Relaxed structures from a DFT study of CH2CCH adsorbed on Si-terminated NiSi2(111)

They can include metastable forms and reference structures, such as a clean host or a free molecule. Learned potentials proposed many of the starting structures, and made any amorphous part.

A slab (C3H3Ni36Si72), relaxed in rev-vdW-DF2 with the first 54 atoms held:
114
Lattice="11.5344 0 0 -5.7672 9.9891 0 0 0 27.5" pbc="T T F"
Si 0 2.22 6
Si 3.845 2.22 6
Si 7.69 2.22 6
Si -1.922 5.55 6
Si 1.922 5.55 6
Si 5.767 5.55 6
Si -3.845 8.879 6
Si 0 8.879 6
Si 3.845 8.879 6
Ni 1.922 1.11 6.785
Ni 5.767 1.11 6.785
Ni 9.612 1.11 6.785
Ni 0 4.44 6.785
Ni 3.845 4.44 6.785
Ni 7.69 4.44 6.785
Ni -1.922 7.769 6.785
Ni 1.922 7.769 6.785
Ni 5.767 7.769 6.785
Si 0 0 7.57
Si 3.845 0 7.57
Si 7.69 0 7.57
Si -1.922 3.33 7.57
Si 1.922 3.33 7.57
Si 5.767 3.33 7.57
Si -3.845 6.659 7.57
Si 0 6.659 7.57
Si 3.845 6.659 7.57
Si 1.922 1.11 9.139
Si 5.767 1.11 9.139
Si 9.612 1.11 9.139
Si 0 4.44 9.139
Si 3.845 4.44 9.139
Si 7.69 4.44 9.139
Si -1.922 7.769 9.139
Si 1.922 7.769 9.139
Si 5.767 7.769 9.139
Ni 0 0 9.924
Ni 3.845 0 9.924
Ni 7.69 0 9.924
Ni -1.922 3.33 9.924
Ni 1.922 3.33 9.924
Ni 5.767 3.33 9.924
Ni -3.845 6.659 9.924
Ni 0 6.659 9.924
Ni 3.845 6.659 9.924
Si 0 2.22 10.709
Si 3.845 2.22 10.709
Si 7.69 2.22 10.709
Si -1.922 5.55 10.709
Si 1.922 5.55 10.709
Si 5.767 5.55 10.709
Si -3.845 8.879 10.709
Si 0 8.879 10.709
Si 3.845 8.879 10.709
Si -1.873 3.332 12.273
Si 1.955 3.31 12.273
Si 5.79 3.315 12.271
Si -3.813 6.626 12.277
Si 0.037 6.646 12.272
Si 3.872 6.637 12.271
Si -5.735 9.964 12.278
Si -1.889 9.957 12.273
Si 1.954 9.982 12.272
Ni 7.735 2.231 13.034
Ni 3.868 8.857 13.048
Ni 0.038 2.201 13.073
Ni 3.876 2.189 13.073
Ni -1.87 5.547 13.099
Ni 1.956 5.522 13.059
Ni 5.786 5.522 13.076
Ni -3.808 8.832 13.052
Ni 0.039 8.862 13.065
Si 1.958 1.062 13.818
Si 5.828 1.101 13.806
Si 9.637 1.098 13.82
Si 5.791 7.744 13.845
Si 0.046 4.418 13.892
Si 3.869 4.41 13.876
Si 7.729 4.444 13.857
Si 1.952 7.735 13.85
Si -1.871 7.764 13.898
Si 0.07 2.191 15.438
Si 3.91 2.162 15.43
Si 7.768 2.254 15.404
Si 1.972 5.544 15.441
Si -3.803 8.772 15.422
Si 3.828 8.84 15.409
Si 5.781 5.52 15.463
Si -1.831 5.553 15.492
Si 0.084 8.863 15.454
Ni 1.993 0.957 16.078
Ni 5.894 1.12 16.085
Ni 9.645 1.11 16.12
Ni 0.097 4.379 16.228
Ni 3.849 4.356 16.204
Ni 7.754 4.479 16.164
Ni 1.962 7.739 16.175
Ni -1.837 7.794 16.239
Ni 5.759 7.755 16.157
Si -1.878 3.313 16.901
Si 5.847 3.323 16.873
Si 0.067 6.62 16.935
Si 3.872 6.609 16.908
Si -3.807 6.69 16.923
Si 1.99 9.979 16.888
Si 5.699 9.988 16.859
Si 4.035 0.072 16.973
Si 1.981 3.188 17.027
C 1.254 0.489 18.057
C 2.172 1.567 18.081
C 3.535 1.125 18.578
H -4.127 9.568 18.553
H 4.276 1.93 18.69
H 3.473 0.556 19.518

A slab (C3H3Ni36Si72), relaxed in rev-vdW-DF2 with the first 54 atoms held:
114
Lattice="11.5344 0 0 -5.7672 9.9891 0 0 0 27.5" pbc="T T F"
Si 0 2.22 6
Si 3.845 2.22 6
Si 7.69 2.22 6
Si -1.922 5.55 6
Si 1.922 5.55 6
Si 5.767 5.55 6
Si -3.845 8.879 6
Si 0 8.879 6
Si 3.845 8.879 6
Ni 1.922 1.11 6.785
Ni 5.767 1.11 6.785
Ni 9.612 1.11 6.785
Ni 0 4.44 6.785
Ni 3.845 4.44 6.785
Ni 7.69 4.44 6.785
Ni -1.922 7.769 6.785
Ni 1.922 7.769 6.785
Ni 5.767 7.769 6.785
Si 0 0 7.57
Si 3.845 0 7.57
Si 7.69 0 7.57
Si -1.922 3.33 7.57
Si 1.922 3.33 7.57
Si 5.767 3.33 7.57
Si -3.845 6.659 7.57
Si 0 6.659 7.57
Si 3.845 6.659 7.57
Si 1.922 1.11 9.139
Si 5.767 1.11 9.139
Si 9.612 1.11 9.139
Si 0 4.44 9.139
Si 3.845 4.44 9.139
Si 7.69 4.44 9.139
Si -1.922 7.769 9.139
Si 1.922 7.769 9.139
Si 5.767 7.769 9.139
Ni 0 0 9.924
Ni 3.845 0 9.924
Ni 7.69 0 9.924
Ni -1.922 3.33 9.924
Ni 1.922 3.33 9.924
Ni 5.767 3.33 9.924
Ni -3.845 6.659 9.924
Ni 0 6.659 9.924
Ni 3.845 6.659 9.924
Si 0 2.22 10.709
Si 3.845 2.22 10.709
Si 7.69 2.22 10.709
Si -1.922 5.55 10.709
Si 1.922 5.55 10.709
Si 5.767 5.55 10.709
Si -3.845 8.879 10.709
Si 0 8.879 10.709
Si 3.845 8.879 10.709
Si -1.896 3.312 12.269
Si 1.955 3.309 12.273
Si 5.797 3.308 12.278
Si -3.81 6.638 12.272
Si 0.039 6.644 12.273
Si 3.876 6.639 12.273
Si -5.737 9.97 12.273
Si -1.887 9.97 12.281
Si 1.95 9.974 12.278
Ni 0.022 2.204 13.054
Ni 3.88 2.199 13.066
Ni 7.723 2.203 13.071
Ni -1.878 5.531 13.051
Ni 1.96 5.525 13.068
Ni 5.802 5.527 13.055
Ni -3.812 8.853 13.051
Ni 0.037 8.859 13.074
Ni 3.875 8.861 13.056
Si 1.951 1.087 13.823
Si 7.733 4.425 13.834
Si -1.885 7.747 13.843
Si 5.796 7.749 13.844
Si 5.81 1.087 13.87
Si 9.644 1.087 13.856
Si 0.041 4.417 13.859
Si 3.888 4.413 13.86
Si 1.962 7.745 13.859
Si 0.049 2.191 15.438
Si -1.851 5.52 15.426
Si 5.822 5.553 15.439
Si -3.825 8.822 15.437
Si 3.885 8.854 15.433
Si 3.9 2.173 15.456
Si 7.738 2.205 15.46
Si 1.99 5.5 15.454
Si 0.052 8.847 15.467
Ni 1.96 1.062 16.106
Ni 7.755 4.444 16.12
Ni -1.88 7.728 16.139
Ni 5.833 1.08 16.179
Ni 9.657 1.088 16.161
Ni 0.07 4.401 16.17
Ni 3.924 4.39 16.166
Ni 1.974 7.723 16.165
Ni 5.791 7.749 16.161
Si -1.875 3.321 16.888
Si 1.993 3.275 16.918
Si 5.86 3.356 16.93
Si -3.8 6.64 16.902
Si 0.035 6.623 16.896
Si 3.895 6.606 16.892
Si -1.922 9.918 16.913
Si 1.996 9.935 16.916
Si -5.711 9.97 16.886
C 5.415 1.307 18.14
C 4.356 0.579 18.561
C 6.026 2.546 18.679
H 7.114 2.463 18.847
H 3.858 0.651 19.535
H 5.524 3 19.547

A slab (C3H3Ni36Si72), relaxed in rev-vdW-DF2 with the first 54 atoms held:
114
Lattice="11.5344 0 0 -5.7672 9.9891 0 0 0 27.5" pbc="T T F"
Si 0 2.22 6
Si 3.845 2.22 6
Si 7.69 2.22 6
Si -1.922 5.55 6
Si 1.922 5.55 6
Si 5.767 5.55 6
Si -3.845 8.879 6
Si 0 8.879 6
Si 3.845 8.879 6
Ni 1.922 1.11 6.785
Ni 5.767 1.11 6.785
Ni 9.612 1.11 6.785
Ni 0 4.44 6.785
Ni 3.845 4.44 6.785
Ni 7.69 4.44 6.785
Ni -1.922 7.769 6.785
Ni 1.922 7.769 6.785
Ni 5.767 7.769 6.785
Si 0 0 7.57
Si 3.845 0 7.57
Si 7.69 0 7.57
Si -1.922 3.33 7.57
Si 1.922 3.33 7.57
Si 5.767 3.33 7.57
Si -3.845 6.659 7.57
Si 0 6.659 7.57
Si 3.845 6.659 7.57
Si 1.922 1.11 9.139
Si 5.767 1.11 9.139
Si 9.612 1.11 9.139
Si 0 4.44 9.139
Si 3.845 4.44 9.139
Si 7.69 4.44 9.139
Si -1.922 7.769 9.139
Si 1.922 7.769 9.139
Si 5.767 7.769 9.139
Ni 0 0 9.924
Ni 3.845 0 9.924
Ni 7.69 0 9.924
Ni -1.922 3.33 9.924
Ni 1.922 3.33 9.924
Ni 5.767 3.33 9.924
Ni -3.845 6.659 9.924
Ni 0 6.659 9.924
Ni 3.845 6.659 9.924
Si 0 2.22 10.709
Si 3.845 2.22 10.709
Si 7.69 2.22 10.709
Si -1.922 5.55 10.709
Si 1.922 5.55 10.709
Si 5.767 5.55 10.709
Si -3.845 8.879 10.709
Si 0 8.879 10.709
Si 3.845 8.879 10.709
Si -1.891 3.31 12.277
Si 1.953 3.311 12.274
Si 5.801 3.303 12.278
Si -3.81 6.64 12.275
Si 3.878 6.638 12.273
Si 0.037 6.657 12.265
Si -5.739 9.967 12.273
Si -1.893 9.97 12.272
Si 1.946 9.968 12.279
Ni -1.865 5.545 13.04
Ni 0.034 2.197 13.056
Ni 3.877 2.196 13.059
Ni 7.722 2.19 13.069
Ni 1.951 5.538 13.058
Ni 5.804 5.524 13.064
Ni -3.813 8.858 13.053
Ni 0.021 8.867 13.088
Ni 3.874 8.851 13.065
Si 0.038 4.419 13.85
Si 3.874 4.418 13.829
Si 7.752 4.418 13.811
Si 1.956 1.084 13.855
Si 5.796 1.098 13.884
Si 9.649 1.08 13.852
Si -1.898 7.749 13.881
Si 5.801 7.744 13.853
Si 1.946 7.753 13.866
Si 0.047 2.18 15.429
Si -1.835 5.539 15.411
Si 1.968 5.532 15.439
Si 5.844 5.492 15.427
Si -3.812 8.879 15.434
Si 3.861 2.18 15.453
Si 7.736 2.166 15.465
Si 3.885 8.813 15.451
Si 0.002 8.858 15.478
Ni 3.887 4.412 16.112
Ni 7.845 4.376 16.07
Ni 9.666 1.036 16.157
Ni 1.947 1.088 16.169
Ni 5.786 1.107 16.202
Ni 0.063 4.411 16.16
Ni -1.938 7.723 16.207
Ni 1.935 7.746 16.174
Ni 5.821 7.702 16.161
Si -1.823 3.254 16.872
Si 1.986 3.312 16.888
Si 5.827 3.374 16.917
Si 0.014 6.629 16.913
Si 3.877 6.619 16.908
Si -5.718 9.922 16.891
Si -1.903 9.958 16.927
Si 1.946 9.966 16.9
Si 7.673 6.568 16.991
C 7.68 5.028 18.064
C 6.54 4.177 18.493
H 8.553 4.997 18.738
C 6.23 3.862 19.765
H 5.434 3.152 19.999
H 6.767 4.304 20.61
